Relaxed structures: WIr8

In WIr8, one Ir atom in 24 (next to 11 Ir and 1 W) was replaced by Cu or Ag. All runs used one cell of 27 atoms, in which the atoms and the lattice relaxed.

WIr8 (I4/mmm), relaxed in vdW-DF2 (VASP):
{"group": "I4/mmm", "cell": {"a": 8.48, "c": 3.986}, "sites": [["Ir", "8h", 0.1616, 0.1616, 0.5], ["Ir", "8i", 0, 0.3309, 0], ["W", "2a", 0, 0, 0]]}

Cu substituting for Ir (next to 11 Ir and 1 W) in WIr8 (I4/mmm), 1 in 24, relaxed in r2SCAN (our DFT code):
{"group": "Imm2", "cell": {"a": 8.184, "b": 11.543, "c": 8.17}, "sites": [["Cu", "2a", 0, 0, 0.6655], ["Ir", "2a", 0, 0, 0.3321], ["Ir", "4c", 0.161, 0.5, 0.1625], ["Ir", "4c", 0.1632, 0.5, 0.8381], ["Ir", "4c", 0.1689, 0.5, 0.5001], ["Ir", "4d", 0, 0.3318, 0.6682], ["Ir", "4d", 0, 0.3343, 0.3317], ["Ir", "8e", 0.1626, 0.1669, 0.1636], ["Ir", "8e", 0.1632, 0.1664, 0.837], ["Ir", "8e", 0.1696, 0.1681, 0.4985], ["W", "2a", 0, 0, 0.0052], ["W", "4d", 0, 0.3333, 0.9998]]}

Cu substituting for Ir (next to 11 Ir and 1 W) in WIr8 (I4/mmm), 1 in 24, relaxed in PBEsol (our DFT code):
{"group": "Imm2", "cell": {"a": 8.151, "b": 11.505, "c": 8.136}, "sites": [["Cu", "2a", 0, 0, 0.6658], ["Ir", "2a", 0, 0, 0.3323], ["Ir", "4c", 0.1615, 0.5, 0.1629], ["Ir", "4c", 0.1638, 0.5, 0.8376], ["Ir", "4c", 0.1687, 0.5, 0.5], ["Ir", "4d", 0, 0.3319, 0.668], ["Ir", "4d", 0, 0.3341, 0.3318], ["Ir", "8e", 0.1631, 0.1668, 0.164], ["Ir", "8e", 0.1637, 0.1665, 0.8365], ["Ir", "8e", 0.1694, 0.168, 0.4988], ["W", "2a", 0, 0, 0.0043], ["W", "4d", 0, 0.3333, 0.9999]]}

Cu substituting for Ir (next to 11 Ir and 1 W) in WIr8 (I4/mmm), 1 in 24, relaxed in vdW-DF2 (VASP):
{"group": "Imm2", "cell": {"a": 8.477, "b": 11.95, "c": 8.459}, "sites": [["Cu", "2a", 0, 0, 0.6659], ["Ir", "2a", 0, 0, 0.3316], ["Ir", "4c", 0.1601, 0.5, 0.1614], ["Ir", "4c", 0.1622, 0.5, 0.8388], ["Ir", "4c", 0.1697, 0.5, 0.5001], ["Ir", "4d", 0, 0.3316, 0.669], ["Ir", "4d", 0, 0.3345, 0.331], ["Ir", "8e", 0.1617, 0.1671, 0.1627], ["Ir", "8e", 0.1619, 0.1659, 0.8377], ["Ir", "8e", 0.1706, 0.168, 0.4984], ["W", "2a", 0, 0, 0.0069], ["W", "4d", 0, 0.3333, 0.9996]]}

Cu substituting for Ir (next to 11 Ir and 1 W) in WIr8 (I4/mmm), 1 in 24, relaxed in HSE06 (our DFT code):
{"group": "Imm2", "cell": {"a": 8.147, "b": 11.5, "c": 8.134}, "sites": [["Cu", "2a", 0, 0, 0.6645], ["Ir", "2a", 0, 0, 0.3305], ["Ir", "4c", 0.1606, 0.5, 0.1625], ["Ir", "4c", 0.1623, 0.5, 0.8391], ["Ir", "4c", 0.1693, 0.5, 0.5004], ["Ir", "4d", 0, 0.3317, 0.6685], ["Ir", "4d", 0, 0.3346, 0.3318], ["Ir", "8e", 0.1619, 0.1672, 0.1633], ["Ir", "8e", 0.163, 0.167, 0.8378], ["Ir", "8e", 0.1699, 0.1686, 0.4975], ["W", "2a", 0, 0, 0.0057], ["W", "4d", 0, 0.334, 0.0001]]}

Ag substituting for Ir (next to 11 Ir and 1 W) in WIr8 (I4/mmm), 1 in 24, relaxed in r2SCAN (our DFT code):
{"group": "Imm2", "cell": {"a": 8.205, "b": 11.584, "c": 8.202}, "sites": [["Ag", "2a", 0, 0, 0.6654], ["Ir", "2a", 0, 0, 0.3274], ["Ir", "4c", 0.1591, 0.5, 0.1624], ["Ir", "4c", 0.1629, 0.5, 0.8384], ["Ir", "4c", 0.1694, 0.5, 0.4999], ["Ir", "4d", 0, 0.332, 0.6682], ["Ir", "4d", 0, 0.3347, 0.3321], ["Ir", "8e", 0.1625, 0.1673, 0.1637], ["Ir", "8e", 0.1642, 0.1684, 0.8391], ["Ir", "8e", 0.171, 0.1695, 0.4966], ["W", "2a", 0, 0, 0.0084], ["W", "4d", 0, 0.334, 0.9996]]}

Ag substituting for Ir (next to 11 Ir and 1 W) in WIr8 (I4/mmm), 1 in 24, relaxed in PBEsol (our DFT code):
{"group": "Imm2", "cell": {"a": 8.172, "b": 11.542, "c": 8.168}, "sites": [["Ag", "2a", 0, 0, 0.6657], ["Ir", "2a", 0, 0, 0.328], ["Ir", "4c", 0.1596, 0.5, 0.1628], ["Ir", "4c", 0.1635, 0.5, 0.8377], ["Ir", "4c", 0.169, 0.5, 0.5], ["Ir", "4d", 0, 0.3321, 0.668], ["Ir", "4d", 0, 0.3345, 0.3321], ["Ir", "8e", 0.1631, 0.1671, 0.164], ["Ir", "8e", 0.1647, 0.1684, 0.8385], ["Ir", "8e", 0.1707, 0.1693, 0.497], ["W", "2a", 0, 0, 0.0074], ["W", "4d", 0, 0.3339, 0.9997]]}

Ag substituting for Ir (next to 11 Ir and 1 W) in WIr8 (I4/mmm), 1 in 24, relaxed in vdW-DF2 (VASP):
{"group": "Imm2", "cell": {"a": 8.499, "b": 11.996, "c": 8.496}, "sites": [["Ag", "2a", 0, 0, 0.6651], ["Ir", "2a", 0, 0, 0.3267], ["Ir", "4c", 0.1583, 0.5, 0.1614], ["Ir", "4c", 0.1619, 0.5, 0.8392], ["Ir", "4c", 0.1703, 0.5, 0.4998], ["Ir", "4d", 0, 0.3318, 0.6691], ["Ir", "4d", 0, 0.335, 0.3314], ["Ir", "8e", 0.1617, 0.1675, 0.1629], ["Ir", "8e", 0.1629, 0.1682, 0.8401], ["Ir", "8e", 0.1721, 0.1696, 0.4963], ["W", "2a", 0, 0, 0.0102], ["W", "4d", 0, 0.3341, 0.9994]]}

Ag substituting for Ir (next to 11 Ir and 1 W) in WIr8 (I4/mmm), 1 in 24, relaxed in HSE06 (our DFT code):
{"group": "Imm2", "cell": {"a": 8.168, "b": 11.539, "c": 8.165}, "sites": [["Ag", "2a", 0, 0, 0.6648], ["Ir", "2a", 0, 0, 0.3264], ["Ir", "4c", 0.1589, 0.5, 0.1624], ["Ir", "4c", 0.162, 0.5, 0.8394], ["Ir", "4c", 0.1696, 0.5, 0.5], ["Ir", "4d", 0, 0.3321, 0.6685], ["Ir", "4d", 0, 0.3348, 0.332], ["Ir", "8e", 0.1618, 0.1675, 0.1634], ["Ir", "8e", 0.1637, 0.1688, 0.8397], ["Ir", "8e", 0.1713, 0.1698, 0.4959], ["W", "2a", 0, 0, 0.0087], ["W", "4d", 0, 0.3346, 0.9997]]}
